Relaxed structures: amorphous Al54Si34Y12 oxide

A learned potential made each cell by melting and quenching, and set its density. DFT then relaxed only the atoms.

A cell of the glass (Al16O50Si10Y4), relaxed in r2SCAN:
80
Lattice="10.1409 0 0 0 10.1409 0 0 0 10.1409" pbc="T T T"
O 8.173 6.915 0.349
O 7.052 1.409 0.437
O 1.383 0.962 0.462
O 4.357 1.557 0.778
O 5.521 7.533 0.764
O 0.468 8.251 0.853
Y 9.346 0.672 1.275
O 1.76 4.631 1.319
Al 2.82 1.087 1.503
Si 5.783 1.299 1.491
Al 6.154 4.098 1.467
O 7.935 4.446 1.466
Al 9.137 7.587 1.662
O 3.171 9.512 1.917
Al 1.868 8.319 1.998
Al 4.612 8.303 2.038
O 8.289 9.064 2.085
O 4.67 4.654 2.208
O 3.139 7.082 2.173
Al 3.067 5.305 2.295
O 5.714 10.01 2.252
O 6.094 2.54 2.506
Si 8.492 4.947 2.94
O 9.183 6.396 2.876
O 2.39 2.04 2.955
Al 6.953 9.215 3.23
O 9.712 1.067 3.333
O 9.587 3.871 3.443
O 0.825 8.569 3.355
O 5.8 7.874 3.461
Al 1.116 3.399 3.638
O 7.008 5.134 3.705
O 2.181 4.832 3.806
Y 5.223 3.523 4.374
O 7.579 0.045 4.491
Al 5.971 6.414 4.453
Si 9.02 0.683 4.743
Al 2.6 1.393 4.653
O 4.394 5.668 4.767
Si 1.289 8.73 4.883
O 2.374 9.884 5.028
O 1.377 2.535 5.169
Al 2.661 5.814 5.225
O 4.119 1.854 5.395
O 1.786 7.324 5.464
O 9.99 9.564 5.619
O 6.788 3.207 5.702
O 9.049 1.892 5.858
O 6.545 6.637 6.05
Si 8.088 3.076 6.564
O 2.369 4.747 6.63
O 9.143 4.275 6.898
O 7.948 9.98 7.147
Al 4.212 1.888 7.18
Y 0.802 2.937 7.215
Si 5.685 7.012 7.34
Si 9.468 9.608 7.327
O 5.354 8.574 7.365
O 4.604 3.566 7.47
O 4.293 6.202 7.604
Si 3.584 4.767 7.743
O 2.637 1.581 7.895
O 9.784 8.213 8.017
Al 6.449 9.747 7.976
O 0.196 0.659 8.051
O 5.549 1.149 8.11
O 7.802 2.728 8.156
O 6.655 6.595 8.629
Al 1.78 0.41 8.899
O 2.165 8.886 9.005
Al 6.41 2.35 9.121
O 2.806 4.506 9.136
Y 8.378 4.85 9.213
Al 0.845 7.815 9.218
O 0.249 3.639 9.414
O 0.683 6.094 9.433
O 7.053 9.125 9.491
O 6.202 3.907 9.869
Si 1.382 4.705 9.904
Si 6.797 7.617 9.941

A cell of the glass (Al16O50Si10Y4), relaxed in r2SCAN:
80
Lattice="10.1409 0 0 0 10.1409 0 0 0 10.1409" pbc="T T T"
O 2.899 8.033 0.06
Al 2.919 4.59 0.509
O 4.631 4.894 0.494
O 7.442 1.588 0.747
O 0.021 4.439 0.791
Al 1.598 7.315 0.882
Al 6.496 7.53 0.99
O 8.231 8.018 1.01
O 2.294 3.195 1.337
Si 4.565 0.014 1.431
O 5.511 8.853 1.375
O 2.269 5.856 1.637
Si 0.767 3.49 1.846
Y 1.169 0.372 1.864
O 0.584 8.263 1.944
Si 6.791 2.008 2.119
Al 5.325 4.861 2.14
O 0.011 2.157 2.177
O 6.492 6.206 2.168
O 3.173 10.012 2.185
O 6.334 3.515 2.308
Si 9.144 8.486 2.284
O 5.36 1.128 2.469
O 9.041 10.032 2.599
O 1.021 4.228 3.407
Al 2.472 5.427 3.371
O 4.18 5.024 3.464
Al 7.696 6.156 3.46
O 7.368 1.575 3.628
O 8.634 4.737 3.608
O 8.694 7.636 3.606
Al 9.055 0.882 4.138
O 0.676 0.268 4.337
Al 5.696 1.287 4.305
Si 9.774 3.963 4.442
O 2.053 6.711 4.431
O 9.523 2.456 4.833
O 6.769 6.757 4.82
O 5.035 2.695 5.19
O 5.491 10.056 5.253
Al 7.924 8.017 5.417
O 2.682 1.533 5.457
O 8.35 9.86 5.453
Si 1.575 0.369 5.641
Y 5.47 5.162 5.665
Si 2.673 7.446 5.684
O 4.304 7.385 5.721
O 10.102 4.777 5.812
O 2.255 9.016 5.894
Si 3.705 2.582 6.167
O 3.131 4.127 6.203
O 7.438 4.728 6.414
Al 5.16 8.799 6.36
O 8.922 7.019 6.537
Si 8.869 5.364 6.692
O 6.83 8.483 6.937
O 0.918 0.585 7.146
O 2.266 6.79 7.146
Al 7.618 10.077 7.08
Al 3.005 5.222 7.594
O 4.047 2.138 7.664
O 4.734 5.383 7.837
O 4.352 9.482 7.77
O 6.695 1.051 8.112
O 8.957 9.604 8.199
O 9.244 5.257 8.278
Si 10.081 0.655 8.49
Al 4.927 0.874 8.472
Y 2.366 8.866 8.462
O 9.255 2.004 8.685
Y 8.55 7.465 8.826
O 2.111 4.774 9.066
O 6.781 3.739 9.184
Al 5.8 5.114 9.217
Al 7.584 2.251 9.258
Al 0.381 5.192 9.43
O 6.597 6.687 9.575
O 0.92 0.127 9.667
O 0.436 6.945 9.703
O 4.494 0.761 10.139

A cell of the glass (Al17O50Si10Y3), relaxed in r2SCAN:
80
Lattice="10.102 0 0 0 10.102 0 0 0 10.102" pbc="T T T"
O 8.791 4.332 0.045
O 5.994 7.469 0.017
Al 4.542 0.55 0.227
O 9.772 1.728 0.165
O 6.308 0.593 0.303
Si 2.506 5.339 0.388
O 3.776 6.308 0.449
Y 1.989 2.234 0.706
O 3.888 9.018 1.004
O 7.898 8.994 1.181
Al 5.978 6.458 1.45
Y 8.059 1.13 1.64
O 3.881 1.509 1.578
O 2.181 4.44 1.704
Al 8.61 4.722 1.7
O 5.642 4.795 1.654
O 7.847 6.384 1.717
Si 8.423 7.871 2.231
O 10.005 8.103 2.315
O 7.568 3.319 2.361
Si 3.945 8.421 2.557
O 1.03 2.407 2.653
O 5.149 7.387 2.703
O 9.936 4.824 2.826
Si 6.166 3.987 2.923
Si 1.171 3.968 2.985
O 2.578 7.679 3.083
O 6.289 0.966 3.22
Al 4.523 1.382 3.186
O 4.055 9.7 3.544
O 4.931 3.138 3.553
Al 0.976 8.251 3.622
O 7.755 8.022 3.663
O 8.658 0.67 3.985
O 6.674 4.973 4.135
O 2.099 4.303 4.295
O 3.354 1.645 4.537
O 1.29 9.827 4.459
Si 7.132 0.802 4.595
Al 3.486 3.341 4.934
O 0.738 7.069 4.891
Al 3.034 10.045 5.048
Al 10.048 0.722 5.097
Y 2.866 6.433 5.075
Al 6.972 8.057 5.164
O 4.355 4.855 5.389
O 7.061 2.185 5.471
Si 5.906 5.308 5.518
O 6.582 9.711 5.513
O 0.093 2.398 5.562
O 5.842 6.883 5.759
O 3.395 8.368 5.814
Al 9.774 6.569 6.138
O 9.381 4.903 6.209
O 8.356 7.677 6.233
Si 9.651 3.404 6.638
O 9.588 10.03 6.587
O 6.537 4.444 6.735
O 3.43 0.443 6.755
O 3.116 3.126 6.792
Si 6.793 2.858 6.915
O 1.953 5.776 7.151
Si 8.993 8.765 7.338
Al 3.849 8.993 7.404
O 8.34 2.827 7.61
O 0.107 7.631 7.646
Al 3.939 1.822 7.669
O 5.65 2.151 7.738
Al 2.152 4.162 7.795
O 0.525 3.414 7.996
Al 1.526 6.976 8.411
O 2.927 7.991 8.542
O 8.026 9.064 8.531
O 5.034 9.217 8.731
O 3.374 1.321 9.235
Al 9.296 3.024 9.236
O 2.721 4.065 9.444
Al 4.261 7.83 9.773
Al 6.804 9.053 9.759
O 1.255 6.167 9.903

A cell of the glass (Al16O50Si10Y4), relaxed in r2SCAN:
80
Lattice="10.1409 0 0 0 10.1409 0 0 0 10.1409" pbc="T T T"
O 7.669 0.023 0.255
Al 6.62 8.736 0.433
Si 5.414 2.283 0.468
O 5.413 5.701 0.487
Al 10.051 5.647 0.631
Al 0.547 8.939 0.559
O 2.329 9.027 0.614
Al 8.834 1.239 0.723
O 4.843 8.855 0.679
O 3.986 3.073 0.791
Si 3.505 7.868 0.799
O 9.94 7.374 1.158
O 5.807 1.329 1.692
Y 2.607 4.809 1.674
O 7.284 7.607 1.669
Al 6.495 5.999 1.785
O 3.197 6.84 1.956
O 0.361 4.816 2.152
O 9.196 1.836 2.298
O 9.792 9.462 2.402
O 7.683 4.911 2.638
Al 8.877 7.876 2.627
Si 9.834 0.735 3.286
Si 5.438 1.6 3.266
O 5.569 5.724 3.337
O 3.822 1.475 3.353
O 5.924 3.104 3.511
O 1.273 0.917 3.588
Al 9.414 4.855 3.566
O 3.035 4.587 3.93
O 9.409 6.609 3.932
Si 6.641 4.481 3.975
O 8.016 8.562 4.119
O 6.128 0.581 4.252
Si 2.658 1.082 4.393
Al 4.3 5.671 4.649
O 8.98 0.891 4.69
O 0.504 3.995 4.751
O 8.062 4.245 4.876
Al 7.511 10.003 4.943
Si 2.105 3.948 5.148
O 3.799 7.247 5.171
O 3.082 9.87 5.171
Al 8.715 7.472 5.327
O 2.439 2.346 5.39
O 5.677 4.742 5.458
Si 3.467 8.541 6.022
Y 9.334 2.89 6.241
O 7.458 6.764 6.327
O 2.577 4.784 6.403
O 9.794 8.281 6.462
O 7.23 9.39 6.555
Al 6.717 5.232 6.81
O 2.233 8.488 7.138
O 4.68 8.84 7.085
Al 6.279 7.927 7.284
O 9.596 1.15 7.478
O 0.78 6.201 7.541
Si 0.787 7.762 7.506
O 5.563 6.197 7.741
O 0.672 3.403 7.836
O 7.661 4.004 7.761
Al 1.729 4.838 8.082
Y 8.619 9.556 8.26
O 3.506 4.405 8.725
Al 0.459 1.849 8.763
O 2.251 1.521 8.881
O 6.856 8.263 8.905
O 0.335 8.43 8.918
Y 3.541 9.738 8.893
Al 4.57 5.837 9.124
Al 3.449 2.731 9.222
O 4.838 1.518 9.25
Si 7.968 3.822 9.392
O 3.513 7.241 9.409
O 9.022 2.591 9.681
O 1.373 5.111 9.937
O 8.521 5.173 10.033
O 0.107 0.489 10.097
O 6.626 3.235 10.139

A cell of the glass (Al17O52Si11Y3), relaxed in r2SCAN:
83
Lattice="10.2431 0 0 0 10.2431 0 0 0 10.2431" pbc="T T T"
Al 6.163 3.783 0.019
O 1.156 5.175 0.074
O 9.263 9.494 0.083
O 0.997 1.86 0.451
Si 2.423 6.055 0.475
Si 5.244 8.884 0.671
O 7.78 7.52 0.876
O 4.954 7.327 1.052
O 5.212 2.851 1.19
O 2.092 7.445 1.169
O 3.968 9.677 1.219
O 6.565 9.706 1.199
O 7.583 3.486 1.258
Si 8.289 9.275 1.34
O 3.37 5.079 1.431
Si 1.398 1.485 1.986
Al 3.806 3.443 2.067
Al 2.63 8.844 2.062
O 8.398 0.544 2.18
O 2.838 2.074 2.249
O 1.381 10.096 2.264
Y 6.521 1.502 2.426
O 6.591 5.591 2.536
Si 7.709 4.42 2.572
Al 7.75 7.051 2.641
O 8.872 8.45 2.709
O 8.907 5.516 3.009
Y 4.548 6.218 3.136
O 0.371 2.017 3.161
O 4.406 3.927 3.619
O 6.439 7.903 3.627
O 3.126 8.014 3.633
O 7.483 3.327 3.805
Y 9.827 10.118 3.853
O 1.293 6.295 4.203
Al 9.945 5.721 4.546
O 5.277 10.2 4.557
Si 2.026 7.601 4.842
Si 6.426 9.03 4.805
Al 0.671 2.632 4.854
O 2.102 3.478 5.046
O 1.072 8.909 5.013
O 9.597 3.982 5.139
O 7.762 9.989 5.069
Al 3.734 3.953 5.297
O 4.592 5.688 5.32
Si 7.965 3.698 5.399
O 0.272 1.093 5.646
O 9.178 6.871 5.56
O 7.187 4.978 5.934
Al 4.443 0.572 6.107
Al 5.999 6.223 6.24
O 6.345 8.044 6.155
O 7.75 2.389 6.254
O 2.605 7.235 6.31
O 4.416 2.405 6.362
O 2.912 0.024 6.535
Al 1.209 10.033 6.538
Al 7.468 0.754 6.575
O 5.862 0.138 7.1
O 3.402 4.417 7.234
Al 9.557 7.239 7.198
Al 3.393 6.17 7.407
O 0.143 8.795 7.487
O 5.134 6.47 7.748
Si 4.052 3.052 7.884
O 0.326 5.979 7.896
Al 6.704 8.847 7.867
O 8.088 10.102 7.942
O 7.967 7.43 8.229
O 0.719 0.776 8.351
O 0.436 3.382 8.603
O 2.874 2.309 8.743
Al 9.664 9.852 8.708
O 5.378 3.242 8.769
Si 1.29 2.098 9.109
Si 0.129 4.911 9.08
O 3.28 6.338 9.305
O 5.583 8.536 9.298
Al 5.042 6.708 9.528
O 8.895 5.09 9.668
Al 7.85 6.439 9.726
O 6.306 5.52 9.912

A cell of the glass (Al16O50Si10Y4), relaxed in r2SCAN:
80
Lattice="10.1409 0 0 0 10.1409 0 0 0 10.1409" pbc="T T T"
O 8.4 1.907 0.042
O 8.347 9.293 0.037
Si 4.592 1.278 0.07
Al 4.964 4.137 0.09
Al 0.044 6.294 0.132
O 3.562 8.595 0.21
O 5.728 0.049 0.327
O 1.052 4.96 0.516
O 0.852 7.792 0.501
Al 7.453 0.639 0.665
Al 10.046 9.285 0.745
Al 4.968 8.685 1.149
O 8.803 6.332 1.173
O 5.832 7.192 1.338
O 3.719 1.387 1.445
O 5.707 4.524 1.697
Si 5.79 6.023 2.405
O 7.588 0.858 2.485
O 10.105 9.651 2.456
O 9.054 4.053 2.597
Si 8.703 5.654 2.585
O 5.033 9.313 2.749
Si 3.09 1.99 2.767
O 1.492 1.836 2.986
Y 7.126 3.045 3.047
O 3.244 3.585 3.049
O 7.227 5.796 3.233
Y 0.975 3.955 3.448
O 4.62 6.101 3.525
Al 8.703 10.017 3.501
O 9.864 6.183 3.671
O 3.669 1.08 4.009
Al 4.148 4.575 4.214
Si 4.604 9.82 4.164
O 8.51 8.417 4.264
Y 1.453 10.133 4.402
O 5.557 3.646 4.622
O 3.383 8.888 4.732
O 9.565 0.809 4.777
Si 9.533 7.339 4.82
O 5.946 0.014 5.045
O 8.033 3.065 5.122
O 2.779 5.023 5.294
O 0.81 7.982 5.396
O 0.692 3.291 5.537
Al 9.4 2.229 5.847
Al 6.591 3.484 6.069
Y 3.089 7.232 6.085
O 9.2 6.532 6.212
Al 2.075 3.89 6.54
Si 5.911 0.458 6.655
O 3.213 2.616 6.8
O 6.738 5.102 6.826
O 4.323 0.146 6.874
O 1.773 0.452 6.916
O 6.208 2.014 6.883
O 4.87 7.003 7.036
Al 0.263 7.521 7.332
Si 3.194 1.151 7.425
O 9.446 1.576 7.494
Al 8.441 5.642 7.63
O 9.465 8.975 7.644
O 6.791 9.703 7.628
Si 5.914 6.143 7.844
O 1.911 7.851 7.901
Al 0.355 0.263 7.966
O 1.899 4.798 8.007
O 8.704 4.035 8.087
O 7.28 7.021 8.259
Al 7.893 8.717 8.479
O 9.748 6.469 8.6
Al 9.298 2.688 8.941
O 3.516 1.104 9.024
O 5.395 5.322 9.083
O 0.894 2.753 9.281
Si 1.813 4.066 9.499
Al 2.089 8.522 9.557
O 0.947 9.986 9.578
O 5.608 2.507 10.129
O 3.273 3.831 10.117
